Relaxed surfaces of CoNiGe4 (P4/mmm)

Miller indices refer to the conventional cell with roughly a = 4.0 Å, c = 5.6 Å. A slab's termination, or an adsorbate's site, needn't be the most stable one. Unless it was free, the lattice is the bulk crystal's, which may come from another functional.

A (101) slab (5 Co, 20 Ge and 5 Ni atoms), relaxed in r2SCAN:
30
Lattice="3.9823 0 0 0 6.889 0 0 0 28.663" pbc="T T F"
Ge 1.991 3.481 7.114
Ge 0 6.846 7.085
Ni 1.991 1.143 7.855
Co 0 4.588 7.894
Ge 0 2.294 8.636
Ge 1.991 5.732 8.624
Ge 1.991 1.159 10.282
Ge 0 4.56 10.264
Co 0 2.284 11.091
Ni 1.991 5.731 11.083
Ge 0 0.004 11.907
Ge 1.991 3.416 11.881
Ge 0 2.264 13.515
Ge 1.991 5.743 13.529
Ni 1.991 3.428 14.331
Co 0 6.872 14.331
Ge 1.991 1.112 15.134
Ge 0 4.591 15.147
Ge 1.991 3.439 16.782
Ge 0 6.851 16.756
Ni 1.991 1.124 17.58
Co 0 4.571 17.572
Ge 0 2.295 18.399
Ge 1.991 5.696 18.381
Ge 1.991 1.123 20.039
Ge 0 4.561 20.026
Co 0 2.267 20.769
Ni 1.991 5.712 20.808
Ge 1.991 3.374 21.549
Ge 0 0.009 21.578

A (100) slab (8 Co, 32 Ge and 8 Ni atoms), relaxed in r2SCAN:
48
Lattice="3.9823 0 0 0 11.2428 0 0 0 29.9491" pbc="T T F"
Ge 0 1.413 7.14
Ge 0 4.208 7.14
Ni 1.991 2.811 7.201
Ge 1.991 7.093 8.942
Ge 1.991 9.772 8.942
Ge 1.991 1.302 9.003
Ge 1.991 4.319 9.003
Co 0 5.71 9.023
Co 0 11.155 9.023
Ni 1.991 2.811 10.939
Ge 0 1.366 10.958
Ge 0 4.255 10.958
Ge 0 7.032 10.988
Ge 0 9.832 10.988
Ni 1.991 8.432 11.091
Co 0 0.041 12.977
Ge 1.991 1.418 12.972
Ge 1.991 4.203 12.972
Co 0 5.58 12.977
Ge 1.991 6.972 12.995
Ge 1.991 9.892 12.995
Ge 0 1.386 14.991
Ni 1.991 2.811 14.997
Ge 0 4.236 14.991
Ge 0 7.007 14.958
Ni 1.991 8.432 14.952
Ge 0 9.857 14.958
Ge 1.991 1.351 16.954
Ge 1.991 4.271 16.954
Co 0 5.662 16.972
Ge 1.991 7.04 16.977
Ge 1.991 9.824 16.977
Co 0 11.202 16.972
Ni 1.991 2.811 18.858
Ge 0 1.411 18.961
Ge 0 4.21 18.961
Ge 0 6.988 18.991
Ni 1.991 8.432 19.01
Ge 0 9.877 18.991
Co 0 0.088 20.926
Co 0 5.533 20.926
Ge 1.991 6.924 20.946
Ge 1.991 9.941 20.946
Ge 1.991 1.471 21.007
Ge 1.991 4.15 21.007
Ni 1.991 8.432 22.749
Ge 0 7.034 22.809
Ge 0 9.83 22.809

A (201) slab (6 Co, 24 Ge and 6 Ni atoms), relaxed in r2SCAN with the first 14 atoms held:
36
Lattice="3.9823 0 0 0 11.9273 0 0 0 25.2813" pbc="T T F"
Ge 1.991 2.661 10.764
Ge 0 8.625 10.764
Co 0 3.969 11.227
Ge 1.991 5.278 11.691
Ge 0 11.241 11.691
Ni 1.991 0.655 12.166
Ge 0 1.996 12.641
Ge 1.991 7.96 12.641
Co 0 9.268 13.104
Ge 0 4.613 13.567
Ge 1.991 10.576 13.567
Ni 1.991 5.954 14.043
Ge 1.991 1.331 14.518
Ge 0 7.295 14.518
Ge 1.991 4.073 7.156
Co 0 5.345 7.637
Ge 1.991 6.701 7.912
Ge 0 0.619 8.005
Ni 1.991 1.992 8.435
Ge 1.991 9.262 8.808
Ge 0 3.321 8.872
Co 0 10.556 9.357
Ge 0 5.98 9.843
Ge 1.991 11.89 9.785
Ni 1.991 7.279 10.358
Co 0 2.647 14.916
Ge 1.991 3.899 15.438
Ge 0 9.927 15.462
Ni 1.991 11.313 15.951
Ge 1.991 6.615 16.415
Ge 0 0.723 16.469
Co 0 7.923 16.804
Ge 1.991 9.225 17.247
Ge 0 3.204 17.352
Ni 1.991 4.574 17.673
Ge 0 5.953 18.161

A (112) slab (6 Co, 24 Ge and 6 Ni atoms), relaxed in r2SCAN:
36
Lattice="5.6318 0 0 0 7.9572 0 0 0 23.9912" pbc="T T F"
Ge 1.336 3.981 6.981
Ge 4.295 3.981 6.981
Ge 1.326 7.935 6.96
Ge 4.306 7.935 6.96
Ni 2.816 1.967 7.087
Co 2.816 5.969 7.103
Ge 1.393 5.94 8.948
Ge 4.239 5.94 8.948
Ge 1.387 2.002 8.979
Ge 4.245 2.002 8.979
Co 0 3.979 9.088
Ni 0 7.941 9.08
Co 2.816 1.973 10.95
Ge 1.41 0.003 11.034
Ge 4.221 0.003 11.034
Ge 1.422 3.952 11.006
Ge 4.209 3.952 11.006
Ni 2.816 5.96 10.962
Ge 1.405 1.96 12.957
Ge 4.226 1.96 12.957
Ni 0 3.961 13.029
Ge 1.394 5.969 12.985
Ge 4.238 5.969 12.985
Co 0 7.948 13.041
Ni 2.816 1.98 14.912
Co 2.816 5.941 14.903
Ge 1.423 3.981 15.043
Ge 4.209 3.981 15.043
Ge 1.429 7.919 15.012
Ge 4.203 7.919 15.012
Co 0 3.951 16.888
Ni 0 7.954 16.904
Ge 1.49 1.986 17.031
Ge 4.142 1.986 17.031
Ge 1.48 5.94 17.01
Ge 4.152 5.94 17.01
